Relaxed structures from a DFT study of Nb on Sc's site at the antiphase boundary on (111) in Al3Sc (Pm-3m); with a shift of 1/2[1-10]

They can include metastable forms, forms that only their symmetry keeps from distorting, and reference structures, such as a clean host or a free molecule. Many lattices were held, and may come from another functional. Learned potentials proposed many of the starting structures, and made any amorphous part.

A periodic cell with the fault and a point defect at one site (90 Al, 1 Nb and 29 Sc atoms), relaxed in r2SCAN:
120
Lattice="8.668 -5.0045 0 0 10.0089 0 -1.3233 -0.764 23.8089" pbc="T T T"
Sc 5.718 -3.372 1.205
Al 1.384 -0.87 1.208
Al 4.273 -0.87 1.208
Al 7.161 -0.87 1.209
Al -0.061 1.633 1.208
Sc 2.828 1.633 1.205
Al 5.717 1.632 1.208
Al 1.383 4.135 1.208
Al 4.272 4.135 1.208
Al 7.162 4.135 1.208
Sc -0.061 6.638 1.205
Al 2.827 6.637 1.209
Al 7.158 -4.206 3.579
Sc 2.824 -1.704 3.563
Al 5.715 -1.708 3.578
Al 1.385 0.8 3.576
Al 4.269 0.798 3.578
Al 7.163 0.798 3.575
Sc -0.064 3.298 3.563
Al 2.826 3.298 3.578
Sc 5.715 3.3 3.561
Al 1.378 5.803 3.578
Al 4.273 5.804 3.575
Al -0.063 8.301 3.579
Al 4.272 -2.534 5.934
Al 7.17 -2.531 5.938
Al 2.827 -0.037 5.938
Al 1.381 2.467 5.938
Al 4.283 2.473 5.938
Al 7.158 2.469 5.936
Al -0.058 4.967 5.934
Al 5.717 4.965 5.936
Al 1.393 7.475 5.938
Sc -0.067 -0.039 5.959
Sc 5.716 -0.03 5.957
Sc 2.832 4.966 5.957
Sc 5.724 -3.368 8.306
Al 1.379 -0.862 8.311
Al 4.298 -0.859 8.312
Al 7.152 -0.862 8.31
Al -0.057 1.625 8.311
Sc 2.838 1.638 8.318
Al 5.724 1.637 8.307
Al 4.28 4.139 8.307
Al 7.173 4.141 8.319
Al 1.405 4.151 8.312
Sc -0.055 6.641 8.306
Al 2.829 6.625 8.31
Nb 5.749 3.319 10.492
Sc 2.855 -1.698 10.578
Sc -0.043 3.321 10.578
Al 1.4 0.808 10.722
Al 7.156 0.85 10.738
Al 4.314 5.772 10.738
Al 7.18 -4.224 10.773
Al 5.742 -1.694 10.773
Al 4.328 0.835 10.772
Al 2.887 3.33 10.772
Al 1.404 5.82 10.773
Al -0.068 8.33 10.773
Al 7.242 2.546 13.034
Al 5.826 4.999 13.034
Al 4.372 -2.502 13.07
Al 0.069 0.04 13.134
Al 2.945 0.028 13.075
Al 5.822 0.001 13.144
Al 1.497 2.537 13.075
Al 0.019 5.037 13.07
Al 2.912 5.041 13.144
Sc 4.391 2.535 13.234
Sc 7.268 -2.494 13.272
Sc 1.474 7.541 13.272
Al 1.504 -0.797 15.549
Sc 4.389 -0.814 15.545
Al 7.278 -0.8 15.548
Al 0.061 1.701 15.549
Al 2.943 1.699 15.533
Al 5.838 1.694 15.534
Sc 1.489 4.208 15.545
Al 4.386 4.209 15.534
Sc 7.277 4.201 15.529
Al 2.946 6.703 15.548
Al 5.827 -3.315 15.555
Al 0.043 6.704 15.555
Al 7.284 -4.136 17.918
Al 2.941 -1.64 17.919
Al 5.84 -1.638 17.919
Sc 1.509 0.871 17.903
Al 4.394 0.87 17.915
Sc 7.281 0.871 17.904
Al 0.05 3.367 17.919
Al 2.95 3.371 17.915
Al 5.827 3.365 17.911
Al 1.502 5.877 17.919
Sc 4.394 5.87 17.904
Al 0.06 8.376 17.918
Al 4.397 -2.465 20.279
Sc 7.287 -2.466 20.294
Al 0.059 0.034 20.28
Al 2.955 0.034 20.279
Al 5.837 0.034 20.282
Al 1.507 2.542 20.279
Sc 4.396 2.538 20.292
Al 7.285 2.541 20.277
Al 0.064 5.04 20.279
Al 2.948 5.038 20.282
Al 5.843 5.039 20.277
Sc 1.508 7.544 20.294
Al 5.839 -3.302 22.649
Al 1.506 -0.8 22.648
Al 7.284 -0.798 22.648
Al 0.06 1.704 22.648
Al 2.95 1.703 22.649
Al 5.839 1.703 22.649
Al 4.394 4.205 22.649
Al 0.06 6.708 22.649
Al 2.95 6.707 22.648
Sc 4.394 -0.8 22.652
Sc 1.504 4.205 22.652
Sc 7.284 4.205 22.65

A periodic cell with the fault and a point defect at one site (90 Al, 1 Nb and 29 Sc atoms), relaxed in r2SCAN:
120
Lattice="8.668 -5.0045 0 0 10.0089 0 -1.3233 -0.764 23.8089" pbc="T T T"
Sc 5.719 -3.371 1.211
Al 1.386 -0.869 1.212
Al 4.272 -0.869 1.212
Al 7.164 -0.869 1.212
Al -0.06 1.635 1.212
Sc 2.83 1.634 1.211
Al 5.718 1.636 1.213
Al 1.383 4.135 1.212
Al 4.276 4.135 1.213
Al 7.162 4.135 1.213
Sc -0.06 6.638 1.211
Al 2.829 6.639 1.212
Al 7.156 -4.208 3.582
Sc 2.826 -1.698 3.574
Al 5.718 -1.708 3.581
Al 1.388 0.802 3.579
Al 4.266 0.801 3.581
Al 7.167 0.798 3.579
Sc -0.058 3.296 3.574
Al 2.826 3.294 3.581
Sc 5.708 3.296 3.576
Al 1.38 5.806 3.581
Al 4.274 5.808 3.579
Al -0.066 8.301 3.582
Al 4.264 -2.533 5.944
Al 7.176 -2.528 5.947
Sc -0.063 -0.036 5.949
Sc 5.721 -0.038 5.948
Al 7.157 2.472 5.946
Al -0.062 4.96 5.944
Sc 2.828 4.974 5.948
Al 5.72 4.962 5.946
Al 1.399 7.479 5.947
Al 2.831 -0.03 5.954
Al 1.39 2.467 5.954
Al 4.269 2.465 5.957
Nb 2.835 1.637 8.244
Sc 5.722 -3.37 8.309
Al 7.158 -0.867 8.307
Al 1.393 -0.84 8.302
Al 4.283 -0.83 8.308
Al -0.031 1.627 8.302
Al 5.695 1.62 8.304
Al 1.422 4.124 8.308
Al 4.251 4.122 8.304
Al 7.186 4.149 8.306
Sc -0.057 6.64 8.309
Al 2.828 6.633 8.307
Sc 2.848 -1.694 10.57
Sc -0.043 3.314 10.57
Sc 5.741 3.315 10.568
Al 1.419 0.819 10.659
Al 4.282 0.833 10.729
Al 7.164 0.802 10.711
Al 2.862 3.292 10.729
Al 4.276 5.803 10.711
Al 7.201 -4.19 10.764
Al 5.74 -1.68 10.757
Al 1.415 5.811 10.757
Al -0.028 8.331 10.764
Al 2.914 0.019 13.042
Al 1.474 2.514 13.042
Al 4.367 -2.483 13.068
Al 0.044 0.025 13.121
Al 5.83 0.03 13.13
Al 7.26 2.521 13.073
Al 0.033 5.023 13.068
Al 2.941 5.034 13.13
Al 5.813 5.027 13.073
Sc 7.254 -2.478 13.271
Sc 4.37 2.523 13.259
Sc 1.48 7.521 13.271
Al 1.5 -0.8 15.547
Sc 4.385 -0.799 15.533
Al 7.28 -0.795 15.546
Al 0.057 1.699 15.547
Al 2.931 1.692 15.541
Al 5.842 1.7 15.544
Sc 1.501 4.197 15.533
Al 4.393 4.209 15.544
Sc 7.278 4.202 15.541
Al 2.951 6.703 15.546
Al 5.821 -3.311 15.553
Al 0.043 6.697 15.553
Al 7.283 -4.132 17.92
Al 2.94 -1.639 17.916
Al 5.84 -1.634 17.92
Sc 1.506 0.87 17.904
Al 4.394 0.87 17.919
Sc 7.284 0.869 17.909
Al 0.051 3.366 17.916
Al 2.951 3.37 17.919
Al 5.83 3.366 17.916
Al 1.505 5.874 17.92
Sc 4.395 5.874 17.909
Al 0.063 8.373 17.92
Al 4.398 -2.461 20.28
Sc 7.287 -2.465 20.298
Al 0.061 0.035 20.285
Al 2.956 0.036 20.281
Al 5.839 0.034 20.284
Al 1.509 2.542 20.281
Sc 4.4 2.54 20.297
Al 7.288 2.543 20.281
Al 0.068 5.039 20.28
Al 2.949 5.039 20.284
Al 5.846 5.04 20.281
Sc 1.509 7.544 20.298
Al 5.841 -3.3 22.654
Al 1.507 -0.799 22.653
Sc 4.397 -0.798 22.655
Al 7.286 -0.799 22.653
Al 0.062 1.705 22.653
Al 2.953 1.705 22.653
Al 5.84 1.705 22.653
Sc 1.508 4.207 22.655
Al 4.396 4.205 22.653
Sc 7.285 4.206 22.655
Al 0.063 6.708 22.654
Al 2.951 6.709 22.653

A periodic cell with the fault and a point defect at one site (90 Al, 1 Nb and 29 Sc atoms), relaxed in r2SCAN:
120
Lattice="8.668 -5.0045 0 0 10.0089 0 -1.3233 -0.764 23.8089" pbc="T T T"
Sc 5.721 -3.374 1.217
Al 1.379 -0.867 1.22
Al 4.273 -0.871 1.216
Al 7.163 -0.869 1.216
Al -0.061 1.628 1.22
Sc 2.824 1.631 1.216
Al 5.716 1.634 1.216
Al 1.382 4.136 1.216
Al 4.273 4.133 1.216
Al 7.166 4.137 1.22
Sc -0.061 6.642 1.217
Al 2.829 6.638 1.216
Al 7.165 -4.212 3.602
Sc 2.827 -1.709 3.565
Al 5.712 -1.719 3.588
Al 1.372 0.792 3.599
Al 4.258 0.802 3.587
Al 7.169 0.802 3.585
Sc -0.066 3.302 3.565
Al 2.823 3.287 3.587
Sc 5.711 3.297 3.567
Al 1.368 5.806 3.588
Al 4.279 5.808 3.585
Al -0.065 8.312 3.602
Al 7.177 -2.552 5.933
Al 4.268 -2.538 5.931
Nb -0.068 -0.039 5.948
Al 2.806 -0.039 5.928
Sc 5.714 -0.039 5.941
Al 1.369 2.45 5.928
Al 4.278 2.47 5.935
Al 7.168 2.481 5.928
Al -0.064 4.965 5.931
Sc 2.823 4.968 5.941
Al 5.733 4.968 5.928
Al 1.378 7.492 5.933
Sc 5.713 -3.369 8.3
Al 1.375 -0.864 8.271
Al 4.283 -0.865 8.282
Al 7.161 -0.872 8.286
Al -0.061 1.622 8.271
Sc 2.829 1.633 8.299
Al 5.713 1.628 8.285
Al 1.392 4.141 8.282
Al 4.267 4.134 8.285
Al 7.184 4.147 8.269
Sc -0.062 6.632 8.3
Al 2.825 6.637 8.286
Sc 2.842 -1.685 10.557
Sc -0.039 3.304 10.557
Sc 5.745 3.317 10.551
Al 1.395 0.805 10.705
Al 7.175 0.802 10.718
Al 4.282 5.813 10.718
Al 7.189 -4.195 10.757
Al 5.739 -1.69 10.763
Al 4.297 0.816 10.766
Al 2.855 3.313 10.766
Al 1.406 5.815 10.763
Al -0.039 8.324 10.757
Al 4.369 -2.479 13.069
Al 0.054 0.031 13.114
Al 2.93 0.022 13.07
Al 5.828 0.029 13.126
Al 1.483 2.526 13.07
Al 7.261 2.524 13.066
Al 0.038 5.023 13.069
Al 2.939 5.033 13.126
Al 5.816 5.026 13.066
Sc 7.263 -2.48 13.266
Sc 4.378 2.527 13.267
Sc 1.484 7.53 13.266
Al 5.825 -3.31 15.548
Al 1.506 -0.794 15.546
Sc 4.393 -0.801 15.543
Al 7.285 -0.793 15.546
Al 0.066 1.702 15.546
Al 2.936 1.695 15.547
Al 5.846 1.701 15.545
Sc 1.503 4.205 15.543
Al 4.397 4.212 15.545
Sc 7.283 4.205 15.536
Al 0.046 6.7 15.548
Al 2.956 6.706 15.546
Al 7.287 -4.132 17.922
Al 2.943 -1.637 17.92
Al 5.845 -1.633 17.922
Sc 1.511 0.872 17.909
Al 4.398 0.873 17.922
Sc 7.288 0.871 17.908
Al 0.054 3.367 17.92
Al 2.956 3.372 17.922
Al 5.834 3.368 17.92
Al 1.508 5.878 17.922
Sc 4.398 5.876 17.908
Al 0.065 8.377 17.922
Al 4.399 -2.461 20.284
Sc 7.29 -2.464 20.301
Al 0.064 0.037 20.288
Al 2.957 0.037 20.284
Al 5.841 0.036 20.287
Al 1.511 2.542 20.284
Sc 4.401 2.541 20.301
Al 7.289 2.543 20.285
Al 0.069 5.04 20.284
Al 2.951 5.041 20.287
Al 5.847 5.041 20.285
Sc 1.512 7.546 20.301
Al 5.841 -3.301 22.656
Al 1.507 -0.797 22.656
Sc 4.396 -0.798 22.661
Al 7.286 -0.798 22.655
Al 0.063 1.703 22.656
Al 2.952 1.705 22.655
Al 5.842 1.704 22.655
Sc 1.507 4.206 22.661
Al 4.397 4.207 22.655
Sc 7.286 4.206 22.664
Al 0.061 6.709 22.656
Al 2.952 6.709 22.655

A periodic cell with the fault and a point defect at one site (90 Al, 1 Nb and 29 Sc atoms), relaxed in r2SCAN:
120
Lattice="8.668 -5.0045 0 0 10.0089 0 -1.3233 -0.764 23.8089" pbc="T T T"
Sc 5.718 -3.369 1.21
Al 1.376 -0.864 1.22
Al 4.28 -0.866 1.22
Al 7.154 -0.867 1.219
Al -0.06 1.623 1.22
Sc 2.826 1.631 1.209
Al 5.717 1.642 1.231
Al 1.39 4.14 1.22
Al 4.28 4.131 1.231
Al 7.155 4.131 1.232
Sc -0.059 6.636 1.21
Al 2.826 6.629 1.219
Nb 5.711 3.297 3.546
Al 7.146 -4.224 3.57
Sc 2.824 -1.707 3.557
Al 5.714 -1.711 3.572
Al 1.384 0.799 3.568
Al 4.276 0.815 3.571
Al 7.151 0.816 3.569
Sc -0.066 3.299 3.557
Al 2.844 3.295 3.571
Al 1.375 5.804 3.572
Al 4.283 5.785 3.569
Al -0.085 8.301 3.57
Al 4.277 -2.543 5.915
Al 7.16 -2.539 5.918
Sc -0.062 -0.036 5.933
Al 2.827 -0.03 5.915
Sc 5.714 -0.043 5.934
Al 1.388 2.463 5.915
Al 4.292 2.478 5.901
Al 7.147 2.474 5.898
Al -0.064 4.975 5.915
Sc 2.82 4.97 5.934
Al 5.716 4.952 5.898
Al 1.381 7.47 5.918
Sc 5.72 -3.376 8.292
Al 1.375 -0.865 8.293
Al 4.291 -0.86 8.288
Al 7.154 -0.867 8.292
Al -0.062 1.623 8.293
Sc 2.835 1.637 8.293
Al 5.717 1.635 8.284
Al 1.4 4.146 8.288
Al 4.275 4.134 8.284
Al 7.17 4.14 8.282
Sc -0.064 6.641 8.292
Al 2.827 6.629 8.292
Sc 2.851 -1.691 10.562
Sc -0.039 3.314 10.562
Sc 5.738 3.313 10.567
Al 1.395 0.806 10.719
Al 7.176 0.807 10.717
Al 4.287 5.811 10.717
Al 7.186 -4.191 10.767
Al 5.743 -1.69 10.768
Al 4.297 0.814 10.769
Al 2.853 3.314 10.769
Al 1.408 5.818 10.768
Al -0.036 8.319 10.767
Al 4.369 -2.48 13.073
Al 0.048 0.028 13.125
Al 2.927 0.019 13.073
Al 5.826 0.027 13.124
Al 1.48 2.526 13.073
Al 7.259 2.525 13.075
Al 0.037 5.024 13.073
Al 2.937 5.032 13.124
Al 5.816 5.024 13.075
Sc 7.262 -2.48 13.271
Sc 4.371 2.524 13.275
Sc 1.483 7.529 13.271
Al 1.506 -0.793 15.55
Sc 4.392 -0.801 15.545
Al 7.285 -0.793 15.55
Al 0.066 1.701 15.55
Sc 1.503 4.204 15.545
Sc 7.282 4.204 15.546
Al 2.956 6.705 15.55
Al 5.823 -3.311 15.552
Al 2.934 1.694 15.555
Al 5.845 1.701 15.552
Al 4.395 4.212 15.552
Al 0.045 6.699 15.552
Al 7.287 -4.133 17.927
Al 2.944 -1.638 17.923
Al 5.843 -1.632 17.927
Sc 1.51 0.872 17.913
Al 4.397 0.871 17.928
Sc 7.288 0.871 17.913
Al 0.053 3.368 17.923
Al 2.953 3.373 17.928
Al 5.834 3.368 17.925
Al 1.508 5.876 17.927
Sc 4.399 5.876 17.913
Al 0.064 8.377 17.927
Al 4.399 -2.46 20.287
Sc 7.29 -2.463 20.308
Al 0.064 0.037 20.29
Al 2.959 0.036 20.287
Al 5.84 0.036 20.291
Al 1.511 2.545 20.287
Sc 4.401 2.541 20.309
Al 7.288 2.545 20.287
Al 0.069 5.04 20.287
Al 2.951 5.039 20.291
Al 5.848 5.039 20.287
Sc 1.512 7.545 20.308
Al 5.841 -3.299 22.659
Al 1.506 -0.797 22.658
Sc 4.396 -0.793 22.666
Al 7.287 -0.798 22.659
Al 0.063 1.703 22.658
Al 2.956 1.707 22.663
Al 5.837 1.708 22.663
Sc 1.512 4.204 22.666
Al 4.397 4.201 22.663
Sc 7.282 4.204 22.665
Al 0.063 6.708 22.659
Al 2.953 6.71 22.659

A periodic cell with the fault and a point defect at one site (90 Al, 1 Nb and 29 Sc atoms), relaxed in r2SCAN:
120
Lattice="8.668 -5.0045 0 0 10.0089 0 -1.3233 -0.764 23.8089" pbc="T T T"
Sc 5.717 -3.371 1.202
Al 1.393 -0.851 1.205
Al 4.263 -0.852 1.205
Al 7.162 -0.869 1.205
Al -0.041 1.632 1.205
Nb 2.83 1.634 1.197
Al 5.698 1.634 1.204
Al 1.394 4.118 1.205
Al 4.264 4.118 1.204
Al 7.163 4.135 1.205
Sc -0.06 6.637 1.202
Al 2.828 6.637 1.205
Sc 2.825 -1.709 3.547
Al 1.393 0.804 3.538
Al 4.258 0.804 3.542
Sc -0.067 3.301 3.547
Al 2.826 3.286 3.542
Sc 5.717 3.301 3.548
Al 7.164 -4.211 3.556
Al 5.716 -1.701 3.558
Al 7.156 0.794 3.553
Al 1.385 5.801 3.558
Al 4.265 5.801 3.553
Al -0.065 8.31 3.556
Al 4.269 -2.537 5.919
Al 7.171 -2.532 5.922
Sc -0.059 -0.034 5.929
Al 2.827 -0.03 5.913
Sc 5.712 -0.034 5.929
Al 1.388 2.464 5.913
Al 4.277 2.469 5.917
Al 7.159 2.47 5.919
Al -0.063 4.966 5.919
Sc 2.826 4.964 5.929
Al 5.718 4.965 5.919
Al 1.393 7.476 5.922
Sc 5.72 -3.37 8.296
Al 1.377 -0.866 8.295
Al 4.29 -0.859 8.292
Al 7.156 -0.866 8.295
Al -0.062 1.626 8.295
Sc 2.831 1.634 8.292
Al 5.718 1.627 8.294
Al 1.401 4.145 8.292
Al 4.268 4.139 8.294
Al 7.178 4.144 8.293
Sc -0.058 6.639 8.296
Al 2.828 6.631 8.295
Sc 2.85 -1.692 10.57
Sc -0.041 3.314 10.57
Sc 5.739 3.314 10.572
Al 1.395 0.805 10.718
Al 7.175 0.806 10.719
Al 4.286 5.811 10.719
Al 7.186 -4.19 10.77
Al 5.743 -1.69 10.771
Al 4.296 0.814 10.769
Al 2.853 3.314 10.769
Al 1.408 5.819 10.771
Al -0.036 8.319 10.77
Al 4.369 -2.481 13.077
Al 0.047 0.027 13.128
Al 2.926 0.02 13.076
Al 5.827 0.027 13.128
Al 1.48 2.524 13.076
Al 7.259 2.524 13.077
Al 0.036 5.024 13.077
Al 2.937 5.033 13.128
Al 5.815 5.025 13.077
Sc 7.262 -2.48 13.278
Sc 4.372 2.524 13.277
Sc 1.483 7.529 13.278
Sc 4.393 -0.8 15.548
Sc 1.503 4.205 15.548
Sc 7.281 4.204 15.548
Al 5.823 -3.31 15.558
Al 1.506 -0.794 15.556
Al 7.284 -0.794 15.555
Al 0.065 1.701 15.556
Al 2.936 1.695 15.559
Al 5.844 1.701 15.555
Al 4.395 4.211 15.555
Al 0.045 6.697 15.558
Al 2.955 6.705 15.555
Al 7.285 -4.132 17.93
Al 2.94 -1.638 17.926
Al 5.843 -1.634 17.93
Sc 1.508 0.871 17.922
Al 4.395 0.873 17.929
Sc 7.286 0.87 17.92
Al 0.052 3.366 17.926
Al 2.953 3.37 17.929
Al 5.83 3.366 17.925
Al 1.506 5.877 17.93
Sc 4.397 5.875 17.92
Al 0.064 8.375 17.93
Al 4.4 -2.461 20.291
Sc 7.293 -2.468 20.312
Al 0.065 0.037 20.297
Al 2.953 0.038 20.294
Al 5.841 0.034 20.294
Al 1.509 2.538 20.294
Sc 4.394 2.537 20.311
Al 7.285 2.543 20.29
Al 0.069 5.041 20.291
Al 2.949 5.041 20.294
Al 5.845 5.038 20.29
Sc 1.509 7.55 20.312
Al 5.847 -3.296 22.663
Al 1.507 -0.789 22.677
Sc 4.399 -0.8 22.659
Al 7.284 -0.806 22.663
Al 0.07 1.699 22.677
Al 2.944 1.7 22.678
Al 5.834 1.709 22.663
Sc 1.506 4.21 22.659
Al 4.397 4.197 22.663
Sc 7.282 4.205 22.659
Al 0.069 6.711 22.663
Al 2.944 6.711 22.663
